Relaxed crystal structures

Sr2Rh3Ir (R-3m), relaxed in r2SCAN:
{"group": "R-3m", "cell": {"a": 5.497, "c": 13.07}, "sites": [["Sr", "6c", 0, 0, 0.3744], ["Ir", "3a", 0, 0, 0], ["Rh", "9d", 0.5, 0, 0.5]]}

SrCaIr4 (F-43m), relaxed in r2SCAN:
{"group": "F-43m", "cell": {"a": 7.614}, "sites": [["Sr", "4a", 0, 0, 0], ["Ca", "4c", 0.25, 0.25, 0.25], ["Ir", "16e", 0.6248, 0.6248, 0.6248]]}

Sr2Ir3Pt (R-3m), relaxed in r2SCAN:
{"group": "R-3m", "cell": {"a": 5.408, "c": 13.639}, "sites": [["Sr", "6c", 0, 0, 0.3763], ["Pt", "3a", 0, 0, 0], ["Ir", "9d", 0.5, 0, 0.5]]}

NaSrRh4B4 (F222), relaxed in r2SCAN:
{"group": "F222", "cell": {"a": 6.026, "b": 9.235, "c": 10.446}, "sites": [["Sr", "4a", 0, 0, 0], ["Na", "4c", 0.25, 0.25, 0.25], ["Rh", "8g", 0, 0, 0.6328], ["Rh", "8h", 0.25, 0.25, 0.62], ["B", "8f", 0, 0.3265, 0], ["B", "8i", 0.25, 0.9263, 0.25]]}

KSrRh4B4 (P4/mmm), relaxed in PBEsol:
{"group": "P4/mmm", "cell": {"a": 3.878, "c": 11.047}, "sites": [["Sr", "1a", 0, 0, 0], ["K", "1d", 0.5, 0.5, 0.5], ["Rh", "4i", 0, 0.5, 0.2362], ["B", "2h", 0.5, 0.5, 0.1642], ["B", "2g", 0, 0, 0.2987]]}

Sr2RuRh4B4 (Fmmm), relaxed in PBEsol:
{"group": "Fmmm", "cell": {"a": 5.496, "b": 10.059, "c": 11.13}, "sites": [["Sr", "8i", 0, 0, 0.3557], ["Ru", "4a", 0, 0, 0], ["Rh", "8e", 0.25, 0.25, 0], ["Rh", "8f", 0.25, 0.25, 0.25], ["B", "16m", 0, 0.1619, 0.1282]]}

Sr2TcRh4B4 (Fmmm), relaxed in PBEsol:
{"group": "Fmmm", "cell": {"a": 5.503, "b": 10.118, "c": 11.162}, "sites": [["Sr", "8i", 0, 0, 0.3547], ["Tc", "4a", 0, 0, 0], ["Rh", "8e", 0.25, 0.25, 0], ["Rh", "8f", 0.25, 0.25, 0.25], ["B", "16m", 0, 0.1624, 0.1291]]}

Sr2Ru2Rh3B4 (Fmmm), relaxed in PBEsol:
{"group": "Fmmm", "cell": {"a": 5.561, "b": 9.923, "c": 11.241}, "sites": [["Sr", "8i", 0, 0, 0.357], ["Rh", "4a", 0, 0, 0], ["Rh", "8e", 0.25, 0.25, 0], ["Ru", "8f", 0.25, 0.25, 0.25], ["B", "16m", 0, 0.1692, 0.1306]]}

Sr2RuIr4B4 (Fmmm), relaxed in r2SCAN:
{"group": "Fmmm", "cell": {"a": 5.547, "b": 10.167, "c": 11.271}, "sites": [["Sr", "8i", 0, 0, 0.3573], ["Ru", "4a", 0, 0, 0], ["Ir", "8e", 0.25, 0.25, 0], ["Ir", "8f", 0.25, 0.25, 0.25], ["B", "16m", 0, 0.162, 0.1296]]}

Sr2RhIr4B4 (Fmmm), relaxed in r2SCAN:
{"group": "Fmmm", "cell": {"a": 5.569, "b": 10.105, "c": 11.316}, "sites": [["Sr", "8i", 0, 0, 0.3581], ["Rh", "4a", 0, 0, 0], ["Ir", "8e", 0.25, 0.25, 0], ["Ir", "8f", 0.25, 0.25, 0.25], ["B", "16m", 0, 0.165, 0.1292]]}

Sr2Rh3Ir2B4 (Fmmm), relaxed in PBEsol:
{"group": "Fmmm", "cell": {"a": 5.545, "b": 9.998, "c": 11.206}, "sites": [["Sr", "8i", 0, 0, 0.3568], ["Rh", "4a", 0, 0, 0], ["Ir", "8e", 0.25, 0.25, 0], ["Rh", "8f", 0.25, 0.25, 0.25], ["B", "16m", 0, 0.1653, 0.1277]]}

Sr2Rh2Ir3B4 (F222), relaxed in r2SCAN:
{"group": "F222", "cell": {"a": 5.576, "b": 10.085, "c": 11.3}, "sites": [["Sr", "8g", 0, 0, 0.3573], ["Rh", "4a", 0, 0, 0], ["Ir", "8h", 0.25, 0.25, 0.001], ["Rh", "4c", 0.25, 0.25, 0.25], ["Ir", "4d", 0.25, 0.25, 0.75], ["B", "16k", -0.003, 0.1661, 0.1281]]}

Sr2Rh2Ir3B4 (Fmmm), relaxed in r2SCAN:
{"group": "Fmmm", "cell": {"a": 5.527, "b": 10.11, "c": 11.283}, "sites": [["Sr", "8i", 0, 0, 0.3579], ["Ir", "4a", 0, 0, 0], ["Rh", "8e", 0.25, 0.25, 0], ["Ir", "8f", 0.25, 0.25, 0.25], ["B", "16m", 0, 0.1603, 0.1307]]}

Sr2Rh2Ir3B4 (C2/m), relaxed in r2SCAN:
{"group": "C2/m", "cell": {"a": 5.549, "b": 11.298, "c": 5.768, "beta": 118.76}, "sites": [["Sr", "4g", 0, 0.358, 0], ["Rh", "2a", 0, 0, 0], ["Rh", "2c", 0, 0, 0.5], ["Ir", "2d", 0, 0.5, 0.5], ["Ir", "4h", 0, 0.2494, 0.5], ["B", "8j", 0.1644, 0.1297, 0.3272]]}
